Relaxed structures from a DFT study of interstitial H in amorphous In-Ga-Zn oxide (In:Ga:Zn = 1:4:1)

They can include metastable forms and reference structures, such as a clean host or a free molecule. Learned potentials proposed many of the starting structures, and made any amorphous part.

A periodic cell (Ga48HIn12O102Zn12, charge +1), relaxed in HSE06:
175
Lattice="13.0809 0 0 0 13.0809 0 0 0 13.0809" pbc="T T T"
O 5.514 1.292 0.044
O 4.343 8.376 0.161
Ga 1.248 10.966 0.207
Zn 3.894 0.277 0.344
O 9.184 1.889 0.405
O 2.147 12.577 0.427
O 9.328 8.521 0.617
O 1.403 7.014 0.77
O 3.317 3.838 1.025
O 4.62 11.381 1.024
O 0.482 1.627 1.103
Ga 4.916 4.746 1.114
O 7.937 12.835 1.2
O 9.285 5.086 1.32
Zn 6.581 11.419 1.332
O 11.871 8.421 1.4
O 6.414 3.832 1.487
O 12.436 5.717 1.549
Ga 11.335 12.126 1.482
In 6.813 1.731 1.557
O 1.876 9.922 1.661
O 0.011 11.701 1.65
Ga 4.958 7.969 1.806
O 6.766 8.264 1.819
Ga 1.553 0.149 2.063
Ga 9.873 1.967 2.117
Ga 10.27 9.057 2.123
Ga 10.902 5.007 2.207
O 4.553 6.213 2.223
Ga 0.293 7.327 2.205
O 3.166 1.283 2.298
O 11.267 3.159 2.337
Ga 3.463 10.61 2.309
O 10.354 10.843 2.37
O 10.608 0.38 2.509
Ga 2.81 3.055 2.598
Zn 7.819 4.496 2.589
Ga 12.891 2.346 2.679
Zn 8.94 12.131 2.807
O 8.344 2.496 2.954
Zn 0.411 10.252 3.044
O 4.315 9.157 3.119
O 5.98 0.846 3.23
O 1.113 3.52 3.152
O 7.211 10.823 3.228
O 2.971 12.068 3.298
O 0.444 0.775 3.45
Ga 7.417 8.974 3.352
O 9.199 8.544 3.52
O 1.749 6.381 3.59
Ga 4.257 0.325 3.667
Ga 3.493 5.794 3.712
O 0.129 8.398 3.703
O 3.746 3.955 3.933
O 10.695 5.667 3.907
O 7.738 5.695 4.039
Zn 9.223 6.871 4.432
Zn 7.391 1.666 4.546
O 8.479 12.733 4.621
Zn 0.783 4.618 4.661
O 0.085 11.222 4.726
O 6.36 3.294 5.021
O 6.59 8.645 4.983
Ga 7.038 11.561 4.966
Ga 0.103 13.042 5.038
O 4.372 6.584 5.12
Ga 1.103 7.564 5.076
O 3.839 1.325 5.17
In 4.457 8.712 5.202
O 5.372 12.21 5.236
O 12.229 3.513 5.273
Ga 4.617 2.971 5.519
Ga 7.399 4.714 5.511
Ga 10.89 4.716 5.471
O 11.541 0.628 5.612
O 2.463 8.657 5.727
Ga 9.771 0.327 5.791
O 0.969 5.942 6
O 8.693 1.76 6.085
O 9.165 4.392 6.186
O 1.074 0.857 6.343
O 8.952 7.476 6.327
Ga 0.194 10.318 6.307
O 7.807 10.617 6.426
Ga 4.693 0.247 6.55
Ga 7.613 8.759 6.537
O 3.758 4.117 6.749
Ga 4.59 5.768 6.748
O 0.157 8.526 6.729
O 11.477 5.903 6.761
In 12.538 2.187 6.924
O 6.43 5.486 6.876
O 4.676 9.767 7.015
O 5.303 1.851 7.186
O 1.492 11.262 7.194
Ga 9.167 2.951 7.408
O 11.872 10.669 7.471
O 9.777 12.584 7.452
Ga 0.158 5.58 7.645
Ga 10.161 6.84 7.592
Zn 2.035 8.2 7.64
Ga 3.243 10.771 7.588
O 3.588 12.543 7.735
O 0.636 3.764 7.824
Ga 8.218 11.719 7.907
Ga 1.553 13.057 7.978
O 4.097 6.92 8.055
O 6.843 12.842 8.147
O 10.801 2.594 8.151
O 6.928 8.216 8.165
Ga 11.422 12.205 8.241
In 2.599 3.339 8.308
O 12.619 0.553 8.41
Ga 6.593 1.533 8.443
Zn 12.168 8.998 8.429
O 7.792 2.943 8.585
In 7.365 6.228 8.551
O 1.577 6.595 8.649
O 10.397 8.292 8.696
O 9.33 5.7 8.806
In 4.984 8.768 8.921
O 2.373 1.433 8.971
O 2.818 9.557 8.968
O 12.3 6.117 9.221
O 8.617 10.651 9.33
Ga 3.22 6.327 9.697
In 11.229 1.466 9.94
O 3.288 4.463 9.893
O 0.338 8.923 9.896
O 1.714 12.167 9.862
Ga 9.435 9.104 10.004
O 11.082 12.288 10.032
O 6.425 5.373 10.088
O 5.974 1.926 10.184
Zn 7.005 3.572 10.34
In 10.793 5.32 10.33
Ga 0.502 7.085 10.252
O 5.322 10.256 10.342
Ga 1.529 10.329 10.35
Ga 2.827 0.467 10.503
O 4.585 7.418 10.54
In 7.228 10.707 10.875
O 9.452 1.212 11.048
H 0.171 0.367 11.098
O 11.046 3.434 11.09
O 8.014 8.713 11.089
O 2.067 6.654 11.206
O 10.758 9.55 11.24
O 12.828 1.204 11.34
O 4.279 12.773 11.338
Ga 5.886 0.632 11.448
Ga 5.717 6.34 11.471
Ga 11.432 11.261 11.473
O 7.398 12.646 11.588
O 2.51 1.875 11.79
O 8.212 4.034 11.814
O 9.842 6.412 11.789
O 12.489 6.636 11.788
O 0.11 10.976 11.841
Ga 9.538 2.812 11.927
In 3.053 3.958 11.923
O 2.439 9.944 11.966
In 4.523 10.248 12.258
O 0.959 4.056 12.386
O 4.721 5.12 12.397
Ga 0.805 2.187 12.505
Ga 8.93 0.12 12.595
Zn 2.576 7.926 12.617
In 11.049 7.956 12.579
O 7.051 6.7 12.728
Ga 8.543 5.581 12.764
O 6.718 10.146 12.895
O 10.527 12.173 12.856
Ga 0.411 5.686 13.034
Ga 7.617 8.504 13.042

A periodic cell (Ga48HIn12O102Zn12, charge +1), relaxed in r2SCAN:
175
Lattice="13.0809 0 0 0 13.0809 0 0 0 13.0809" pbc="T T T"
O 4.385 8.433 0.148
Ga 1.244 10.988 0.228
O 9.167 1.904 0.431
O 2.136 12.598 0.555
O 12.784 1.816 0.683
O 9.304 8.536 0.673
O 1.433 7.152 0.784
O 3.362 3.735 1.087
Ga 4.923 4.716 1.124
O 4.658 11.295 1.222
O 7.898 12.864 1.2
O 9.302 5.095 1.332
Zn 6.567 11.425 1.371
O 6.465 3.865 1.476
O 12.482 5.732 1.497
O 11.871 8.455 1.476
Ga 11.335 12.155 1.461
In 6.766 1.735 1.568
O 13.007 11.518 1.581
O 1.901 9.925 1.691
Ga 4.949 7.937 1.787
O 6.766 8.219 1.828
Ga 9.872 2.003 2.158
Ga 10.941 5.045 2.197
O 4.545 6.177 2.235
Ga 0.309 7.297 2.238
Ga 10.25 9.091 2.173
Ga 1.873 13.037 2.295
O 3.264 1.231 2.435
Ga 12.859 2.313 2.413
Ga 3.496 10.506 2.386
O 10.304 10.884 2.351
O 10.592 0.392 2.514
O 11.208 3.216 2.511
Zn 7.846 4.505 2.614
Ga 2.848 2.993 2.671
Zn 8.925 12.178 2.778
O 8.321 2.504 2.981
Zn 0.319 10.15 2.954
O 1.092 3.407 3.066
O 0.439 0.703 3.203
O 4.302 9.031 3.181
O 7.213 10.784 3.237
O 6.004 0.912 3.343
Ga 7.411 8.927 3.36
O 3.026 11.98 3.467
O 1.742 6.306 3.576
O 9.204 8.567 3.585
Ga 3.506 5.754 3.739
O 0.14 8.352 3.747
Ga 4.369 0.225 3.791
O 10.758 5.74 3.899
O 3.705 3.915 4.037
O 7.772 5.699 4.067
Zn 9.262 6.879 4.461
Zn 7.417 1.702 4.587
Zn 0.78 4.589 4.559
O 0.076 11.203 4.625
O 8.494 12.729 4.618
Ga 7.1 11.511 4.943
Ga 0.066 13.035 4.857
O 6.618 8.584 5.008
O 6.351 3.308 5.074
Ga 1.119 7.507 5.105
O 3.68 1.341 5.194
O 4.4 6.512 5.157
In 4.493 8.639 5.25
O 12.258 3.535 5.263
O 5.441 12.229 5.265
Ga 10.92 4.739 5.438
O 11.557 0.649 5.509
H 2.721 1.212 5.48
Ga 7.416 4.731 5.547
Ga 4.639 2.935 5.638
O 2.489 8.608 5.748
Ga 9.791 0.338 5.759
O 1.007 5.866 5.985
O 1.197 0.843 6.085
O 8.713 1.763 6.119
O 9.205 4.397 6.193
Ga 0.217 10.264 6.191
O 8.979 7.418 6.364
O 7.806 10.568 6.429
Ga 7.635 8.687 6.565
O 11.498 5.923 6.742
O 0.18 8.481 6.701
In 12.597 2.177 6.845
Ga 4.615 5.745 6.81
O 3.804 4.081 6.854
O 6.46 5.474 6.939
Ga 5.133 13.014 6.91
O 4.726 9.759 7.033
O 5.349 1.758 7.136
O 1.509 11.22 7.086
O 11.806 10.581 7.269
Ga 9.244 2.968 7.425
O 9.764 12.587 7.43
Ga 0.138 5.577 7.624
Ga 3.231 10.696 7.587
Ga 10.187 6.791 7.651
Zn 2.069 8.159 7.655
O 3.617 12.473 7.695
O 0.574 3.767 7.833
Ga 1.615 13.003 7.812
Ga 8.228 11.67 7.879
O 6.786 12.84 7.992
O 12.668 0.42 8.148
O 4.064 6.914 8.081
Ga 11.444 12.096 8.104
O 10.873 2.561 8.164
O 6.966 8.161 8.202
Zn 12.148 8.99 8.343
Ga 6.639 1.61 8.448
In 2.53 3.406 8.369
O 7.847 2.98 8.591
In 7.413 6.17 8.644
O 1.558 6.569 8.655
O 10.386 8.293 8.708
O 2.167 1.46 8.788
O 9.396 5.631 8.881
In 5.01 8.721 8.96
O 2.801 9.534 8.986
O 12.273 6.139 9.211
O 8.616 10.668 9.331
O 1.603 12.185 9.745
In 11.385 1.277 9.809
Ga 3.179 6.315 9.774
O 0.285 8.995 9.832
O 11.154 12.212 9.916
O 3.228 4.457 9.981
Ga 9.421 9.098 10.023
O 6.086 1.857 10.201
O 6.431 5.281 10.151
Ga 0.468 7.174 10.207
O 5.378 10.194 10.324
Zn 7.098 3.506 10.437
Ga 1.489 10.388 10.357
Ga 1.742 0.814 10.497
In 10.857 5.418 10.487
O 4.575 7.357 10.569
O 0.064 1.625 10.857
In 7.239 10.732 10.922
O 9.732 1.328 11.068
O 8.003 8.705 11.103
O 1.999 6.792 11.22
O 10.732 9.596 11.256
Ga 11.468 11.28 11.445
Ga 5.94 0.567 11.51
Ga 5.691 6.279 11.508
O 7.584 12.725 11.495
O 4.585 12.444 11.636
O 2.747 1.71 11.739
O 11.334 3.69 11.664
O 8.444 4.093 11.716
O 9.804 6.54 11.828
O 12.452 6.734 11.761
O 0.135 10.991 11.816
Ga 9.729 2.857 12.046
In 3.073 3.735 11.999
O 2.441 10.014 11.967
Ga 12.942 2.785 12.272
O 1.018 4.222 12.337
In 4.539 10.421 12.288
O 4.666 5.074 12.419
Ga 8.987 0.163 12.607
In 11.044 8.046 12.64
Zn 2.614 8.052 12.601
Ga 8.558 5.612 12.789
O 7.032 6.677 12.751
O 10.561 12.216 12.815
O 6.777 10.186 12.929
Zn 3.709 0.489 13.042
Ga 0.512 5.861 12.955
O 5.497 1.458 13.073
Ga 7.599 8.507 13.057

A periodic cell (Ga48HIn12O102Zn12, charge +1), relaxed in HSE06:
175
Lattice="13.0809 0 0 0 13.0809 0 0 0 13.0809" pbc="T T T"
O 5.503 1.424 -0.001
O 4.357 8.439 0.161
Ga 1.237 11.022 0.233
O 9.202 1.889 0.411
O 2.129 12.626 0.582
O 12.772 1.853 0.657
O 9.287 8.527 0.661
O 1.397 7.161 0.796
O 3.346 3.732 1.093
Ga 4.906 4.707 1.133
O 4.663 11.284 1.201
O 7.894 12.87 1.191
O 9.295 5.091 1.343
Zn 6.571 11.417 1.352
Ga 11.308 12.124 1.446
O 6.432 3.843 1.507
O 12.461 5.723 1.503
O 11.824 8.423 1.473
O 12.957 11.457 1.541
In 6.747 1.722 1.578
O 1.912 9.967 1.695
Ga 4.937 7.932 1.787
O 6.75 8.215 1.823
Ga 9.879 1.986 2.14
Ga 10.93 5.024 2.213
O 4.535 6.173 2.239
Ga 0.245 7.31 2.22
Ga 10.216 9.08 2.164
O 10.266 10.868 2.331
Ga 1.939 13.064 2.325
Ga 12.869 2.306 2.39
Ga 3.516 10.511 2.38
O 10.591 0.374 2.495
O 3.296 1.256 2.493
O 11.211 3.197 2.513
Zn 7.837 4.49 2.615
Ga 2.85 3.01 2.691
Zn 8.913 12.181 2.771
O 8.324 2.485 2.952
Zn 0.339 10.164 2.957
O 1.09 3.385 3.08
O 0.452 0.685 3.175
O 4.306 9.035 3.182
O 7.195 10.78 3.241
O 6.027 0.9 3.353
Ga 7.386 8.927 3.356
O 3.076 11.987 3.467
O 1.753 6.284 3.603
O 9.175 8.55 3.57
O 0.148 8.348 3.731
Ga 4.398 0.233 3.829
Ga 3.515 5.754 3.758
O 10.745 5.722 3.912
O 3.711 3.92 4.056
O 7.772 5.673 4.082
Zn 9.248 6.873 4.461
Zn 7.435 1.714 4.58
Zn 0.772 4.593 4.564
O 0.101 11.216 4.621
O 8.514 12.7 4.62
Ga 0.077 13.046 4.843
Ga 7.109 11.507 4.944
O 6.604 8.592 5.008
O 6.358 3.301 5.104
Ga 1.125 7.501 5.089
O 3.698 1.343 5.228
O 4.409 6.515 5.172
In 4.484 8.636 5.248
O 12.252 3.546 5.29
O 5.465 12.245 5.285
O 11.571 0.643 5.502
H 2.739 1.222 5.492
Ga 10.915 4.746 5.463
Ga 7.418 4.726 5.569
Ga 9.809 0.321 5.744
Ga 4.651 2.934 5.672
O 2.49 8.595 5.736
O 0.976 5.881 5.994
O 1.201 0.853 6.074
O 8.742 1.751 6.093
O 9.204 4.386 6.213
Ga 0.24 10.279 6.185
O 8.967 7.429 6.367
O 7.798 10.564 6.434
Ga 7.616 8.687 6.564
O 0.191 8.502 6.69
In 12.606 2.179 6.844
Ga 4.618 5.748 6.824
O 11.479 5.931 6.766
O 3.813 4.082 6.878
Ga 5.15 13.016 6.93
O 6.46 5.468 6.956
O 4.71 9.742 7.033
O 1.538 11.236 7.065
O 5.365 1.755 7.159
O 11.838 10.604 7.262
Ga 9.251 2.938 7.414
O 9.774 12.571 7.412
Ga 0.129 5.587 7.634
Zn 2.067 8.159 7.646
Ga 3.241 10.704 7.599
Ga 10.172 6.817 7.655
O 3.635 12.474 7.708
O 0.574 3.777 7.832
Ga 1.629 13.013 7.797
Ga 8.239 11.668 7.875
O 6.801 12.838 8
O 12.678 0.43 8.138
O 4.05 6.91 8.089
Ga 11.457 12.11 8.091
O 10.878 2.538 8.153
O 6.94 8.151 8.194
Zn 12.162 9.004 8.326
In 2.518 3.425 8.375
Ga 6.647 1.597 8.469
O 7.872 2.946 8.594
In 7.403 6.181 8.651
O 1.547 6.581 8.665
O 10.393 8.321 8.698
O 2.171 1.478 8.766
O 9.383 5.682 8.901
In 4.993 8.71 8.961
O 2.797 9.543 8.983
O 12.274 6.148 9.227
O 8.609 10.676 9.335
O 1.612 12.202 9.73
In 11.387 1.276 9.798
Ga 3.16 6.322 9.785
O 0.287 9.014 9.831
O 11.169 12.219 9.902
O 3.196 4.465 9.993
Ga 9.442 9.126 10.02
O 6.442 5.271 10.147
O 6.109 1.843 10.217
Ga 0.462 7.197 10.213
O 5.383 10.159 10.334
Zn 7.116 3.502 10.43
Ga 1.488 10.409 10.359
Ga 1.731 0.835 10.468
In 10.855 5.435 10.482
O 4.583 7.331 10.562
O 0.06 1.649 10.834
In 7.233 10.716 10.918
O 9.741 1.327 11.05
O 8.032 8.716 11.099
O 1.99 6.82 11.224
O 10.75 9.603 11.26
Ga 11.481 11.29 11.434
Ga 5.957 0.551 11.517
Ga 5.686 6.248 11.504
O 7.591 12.702 11.497
O 11.325 3.7 11.631
O 4.604 12.425 11.62
O 2.742 1.72 11.712
O 8.437 4.077 11.74
O 9.814 6.518 11.844
O 12.447 6.756 11.768
O 0.151 11.034 11.798
Ga 9.736 2.85 12.029
In 3.057 3.737 12.006
O 2.435 10.038 11.972
Ga 12.933 2.808 12.246
O 1.012 4.239 12.337
In 4.535 10.408 12.283
O 4.667 5.048 12.423
Ga 8.992 0.16 12.598
In 11.021 8.046 12.634
Zn 2.581 8.074 12.623
O 7.035 6.67 12.73
Ga 8.56 5.601 12.796
O 10.553 12.207 12.798
O 6.768 10.169 12.915
Zn 3.7 0.472 12.988
Ga 0.491 5.871 12.96
Ga 7.591 8.497 13.043

A periodic cell (Ga48HIn12O102Zn12, charge +1), relaxed in r2SCAN:
175
Lattice="13.0809 0 0 0 13.0809 0 0 0 13.0809" pbc="T T T"
O 5.694 1.224 0.124
O 4.409 8.407 0.116
Ga 1.263 10.985 0.232
O 9.136 1.783 0.376
O 2.169 12.59 0.566
O 12.784 1.786 0.692
O 9.315 8.497 0.67
O 1.452 7.136 0.766
H 7.259 0.03 0.938
O 3.42 3.713 1.036
Ga 4.816 4.909 1.077
O 7.998 12.496 1.083
O 4.675 11.232 1.209
O 9.325 5.118 1.31
O 6.43 4.181 1.459
O 12.494 5.721 1.481
O 11.893 8.437 1.451
Zn 6.554 11.05 1.486
Ga 11.337 12.154 1.457
O 13.013 11.529 1.573
In 6.498 2.159 1.714
O 1.896 9.913 1.691
Ga 4.943 8.026 1.793
O 6.766 8.289 1.846
Ga 9.808 1.983 2.106
Ga 10.961 5.027 2.185
O 4.456 6.291 2.231
Ga 0.338 7.283 2.232
Ga 10.279 9.061 2.158
O 10.328 10.855 2.335
Ga 1.88 13.077 2.295
O 3.286 1.274 2.411
Ga 12.837 2.307 2.419
Ga 3.467 10.543 2.394
O 10.506 0.365 2.493
O 11.168 3.184 2.464
Ga 2.828 3.03 2.631
Zn 7.896 4.678 2.612
O 8.276 2.605 2.903
Zn 0.307 10.154 2.947
Zn 8.947 12.094 2.864
O 1.075 3.436 3.016
O 0.432 0.712 3.2
O 4.313 9.097 3.197
O 6.082 0.876 3.252
O 7.279 10.734 3.311
Ga 7.458 8.858 3.423
O 3.033 12.028 3.44
O 1.712 6.312 3.556
O 9.257 8.537 3.587
O 0.124 8.351 3.731
Ga 4.397 0.275 3.763
Ga 3.477 5.794 3.75
O 10.774 5.706 3.893
O 3.729 3.952 3.961
O 7.795 5.787 4.109
Zn 0.772 4.582 4.55
Zn 9.353 6.888 4.529
Zn 7.463 1.697 4.562
O 0.084 11.203 4.614
O 8.46 12.749 4.639
Ga 0.071 13.036 4.864
O 6.394 3.327 4.996
O 6.637 8.556 5.049
Ga 7.077 11.512 5.012
O 4.427 6.536 5.129
Ga 1.094 7.519 5.106
O 3.94 1.316 5.225
O 12.267 3.514 5.228
O 5.42 12.217 5.222
In 4.501 8.662 5.251
Ga 10.933 4.71 5.442
O 11.539 0.648 5.465
Ga 7.443 4.737 5.54
Ga 4.666 2.976 5.561
O 2.491 8.6 5.722
Ga 9.792 0.339 5.769
O 1.023 5.865 5.964
O 1.108 0.828 6.127
O 8.759 1.805 6.074
O 9.217 4.415 6.207
Ga 0.237 10.276 6.185
O 9.021 7.431 6.403
O 7.845 10.565 6.447
Ga 4.83 0.248 6.622
Ga 7.667 8.698 6.595
O 11.527 5.904 6.731
O 0.185 8.485 6.678
In 12.608 2.162 6.828
O 3.79 4.128 6.751
Ga 4.639 5.762 6.781
O 6.477 5.46 6.933
O 4.736 9.766 7.024
O 1.529 11.205 7.095
O 5.342 1.901 7.254
O 11.821 10.576 7.265
Ga 9.252 2.966 7.436
O 9.782 12.593 7.433
Ga 0.179 5.557 7.611
Zn 2.091 8.195 7.636
Ga 3.28 10.753 7.591
Ga 10.231 6.762 7.668
O 3.593 12.54 7.664
O 0.619 3.754 7.795
Ga 1.625 13.021 7.773
Ga 8.228 11.704 7.9
O 6.831 12.856 7.987
O 4.083 6.92 8.054
Ga 11.44 12.079 8.113
O 12.645 0.412 8.175
O 10.899 2.587 8.157
O 6.983 8.154 8.215
In 2.595 3.368 8.276
Zn 12.185 8.992 8.332
Ga 6.648 1.538 8.482
O 7.868 2.934 8.609
In 7.442 6.165 8.628
O 1.575 6.598 8.627
O 10.453 8.249 8.734
O 2.157 1.469 8.79
O 9.419 5.605 8.886
In 5.017 8.724 8.93
O 2.831 9.562 8.971
O 12.312 6.092 9.205
O 8.66 10.634 9.307
Ga 3.188 6.306 9.735
O 1.638 12.184 9.749
In 11.452 1.275 9.781
O 0.315 8.99 9.826
O 3.237 4.445 9.915
O 11.151 12.192 9.927
Ga 9.467 9.081 10.009
O 6.468 5.295 10.154
Ga 0.486 7.165 10.188
O 6.12 1.851 10.259
O 5.394 10.192 10.297
Ga 1.531 10.387 10.343
Zn 7.121 3.51 10.401
Ga 1.789 0.809 10.497
In 10.893 5.392 10.482
O 4.57 7.371 10.534
O 0.106 1.615 10.879
In 7.265 10.687 10.878
O 9.783 1.338 11.013
O 8.042 8.665 11.074
O 2.011 6.757 11.203
O 10.759 9.57 11.263
Ga 11.529 11.238 11.421
O 7.652 12.677 11.438
Ga 6.016 0.524 11.506
Ga 5.697 6.312 11.475
O 4.636 12.436 11.633
O 2.828 1.69 11.739
O 11.331 3.674 11.696
O 12.464 6.711 11.742
O 8.415 4.049 11.759
O 9.813 6.509 11.806
O 0.184 10.97 11.807
In 3.066 3.737 11.929
Ga 9.723 2.835 12.05
O 2.471 10 11.961
Ga 12.943 2.765 12.289
O 1.027 4.198 12.342
In 4.557 10.398 12.256
Ga 9.122 0.127 12.423
O 4.604 5.145 12.361
Zn 2.632 8.03 12.573
In 11.058 8.01 12.631
O 7.029 6.67 12.748
Ga 8.557 5.601 12.765
O 10.637 12.194 12.783
Ga 0.527 5.849 12.94
O 6.769 10.113 12.873
Zn 3.763 0.441 13.043
Ga 7.633 8.473 13.012

A periodic cell (Ga48HIn12O102Zn12, charge +1), relaxed in HSE06:
175
Lattice="13.0809 0 0 0 13.0809 0 0 0 13.0809" pbc="T T T"
O 5.701 1.212 0.133
O 4.385 8.413 0.127
Ga 1.258 11.02 0.237
O 9.192 1.761 0.345
O 2.166 12.619 0.595
O 12.772 1.827 0.661
O 9.303 8.489 0.66
O 1.421 7.138 0.777
H 7.281 0.052 0.94
O 3.389 3.72 1.046
Ga 4.787 4.908 1.09
O 7.991 12.493 1.086
O 4.678 11.219 1.193
O 9.317 5.115 1.325
Ga 11.308 12.12 1.44
O 6.378 4.159 1.505
O 12.481 5.7 1.493
O 11.854 8.392 1.457
Zn 6.558 11.063 1.465
O 12.966 11.473 1.532
In 6.445 2.149 1.736
O 1.906 9.952 1.691
Ga 4.931 8.027 1.794
O 6.752 8.277 1.844
Ga 9.808 1.961 2.087
Ga 10.95 5.005 2.203
O 4.433 6.295 2.235
Ga 0.305 7.272 2.235
Ga 10.254 9.042 2.154
Ga 1.943 0.028 2.326
O 10.301 10.832 2.322
Ga 12.84 2.3 2.392
Ga 3.482 10.55 2.39
O 10.505 0.344 2.474
O 3.315 1.304 2.469
O 11.162 3.162 2.467
Zn 7.881 4.653 2.612
Ga 2.822 3.05 2.656
O 8.264 2.576 2.862
Zn 0.318 10.161 2.943
Zn 8.938 12.084 2.856
O 1.063 3.415 3.031
O 0.441 0.696 3.169
O 4.314 9.102 3.199
O 6.088 0.872 3.272
O 7.26 10.727 3.311
Ga 7.435 8.857 3.417
O 3.077 12.037 3.443
O 1.704 6.298 3.572
O 9.229 8.522 3.574
O 0.129 8.35 3.72
Ga 4.418 0.28 3.811
Ga 3.472 5.799 3.765
O 10.762 5.688 3.906
O 3.72 3.964 3.985
O 7.797 5.757 4.118
Zn 9.336 6.881 4.524
Zn 7.477 1.705 4.554
Zn 0.755 4.584 4.557
O 0.105 11.214 4.607
O 8.477 12.723 4.639
Ga 0.07 13.044 4.844
O 6.398 3.322 5.022
O 6.623 8.559 5.046
Ga 7.087 11.504 5.01
O 4.42 6.54 5.144
Ga 1.09 7.522 5.101
In 4.491 8.66 5.248
O 5.446 12.229 5.248
O 3.96 1.314 5.268
O 12.254 3.525 5.254
O 11.544 0.642 5.455
Ga 10.924 4.718 5.467
Ga 4.682 2.968 5.605
Ga 7.442 4.734 5.56
O 2.492 8.589 5.713
Ga 9.803 0.322 5.756
O 0.992 5.88 5.97
O 1.099 0.834 6.114
O 8.779 1.792 6.053
O 9.212 4.401 6.225
Ga 0.26 10.292 6.177
O 9.006 7.438 6.401
O 7.836 10.556 6.451
Ga 7.647 8.693 6.591
Ga 4.867 0.244 6.657
O 0.196 8.505 6.668
In 12.614 2.164 6.823
O 3.804 4.123 6.783
Ga 4.636 5.766 6.792
O 11.507 5.916 6.751
O 6.473 5.461 6.947
O 4.721 9.749 7.024
O 1.56 11.22 7.069
O 5.375 1.897 7.274
O 11.854 10.598 7.257
Ga 9.259 2.935 7.425
O 9.787 12.572 7.415
Ga 0.167 5.571 7.619
Zn 2.096 8.193 7.63
Ga 3.292 10.759 7.6
Ga 10.215 6.792 7.669
O 3.612 12.54 7.674
Ga 1.649 13.032 7.748
O 0.61 3.768 7.793
Ga 8.233 11.695 7.896
O 6.844 12.852 7.992
O 10.905 2.567 8.141
O 4.068 6.92 8.06
Ga 11.45 12.091 8.099
O 12.649 0.422 8.164
O 6.961 8.144 8.206
In 2.572 3.398 8.288
Zn 12.198 9.007 8.316
Ga 6.665 1.526 8.506
O 7.899 2.901 8.62
In 7.431 6.173 8.634
O 1.566 6.605 8.633
O 10.454 8.285 8.715
O 2.164 1.487 8.76
O 9.408 5.659 8.905
In 5.007 8.717 8.932
O 2.832 9.57 8.969
O 12.31 6.115 9.215
O 8.652 10.646 9.318
Ga 3.176 6.316 9.745
O 1.651 12.201 9.73
In 11.464 1.275 9.763
O 0.321 9.01 9.822
O 3.21 4.456 9.93
O 11.171 12.195 9.914
Ga 9.487 9.107 10.008
O 6.482 5.281 10.151
Ga 0.486 7.189 10.193
O 6.151 1.834 10.278
O 5.401 10.164 10.307
Ga 1.537 10.408 10.343
Zn 7.142 3.503 10.4
Ga 1.785 0.829 10.46
In 10.895 5.415 10.475
O 4.592 7.344 10.523
O 0.109 1.641 10.849
In 7.261 10.672 10.881
O 9.797 1.339 10.983
O 8.072 8.677 11.073
O 2.01 6.796 11.2
O 10.784 9.569 11.264
Ga 11.549 11.24 11.406
O 7.663 12.655 11.448
Ga 6.038 0.512 11.524
Ga 5.697 6.278 11.472
O 4.662 12.421 11.629
O 2.827 1.701 11.708
O 11.327 3.683 11.652
O 12.464 6.729 11.748
O 8.413 4.031 11.787
O 9.829 6.488 11.826
O 0.207 11.012 11.789
In 3.052 3.74 11.936
Ga 9.737 2.83 12.026
O 2.471 10.025 11.964
Ga 12.94 2.788 12.257
O 1.021 4.218 12.333
In 4.556 10.385 12.255
Ga 9.148 0.128 12.386
O 4.608 5.119 12.369
In 11.044 8.01 12.631
Zn 2.6 8.055 12.598
O 7.039 6.661 12.728
Ga 8.565 5.59 12.773
O 10.634 12.176 12.76
O 6.762 10.093 12.864
Zn 3.752 0.429 12.991
Ga 0.501 5.854 12.951
Ga 7.63 8.462 13.001
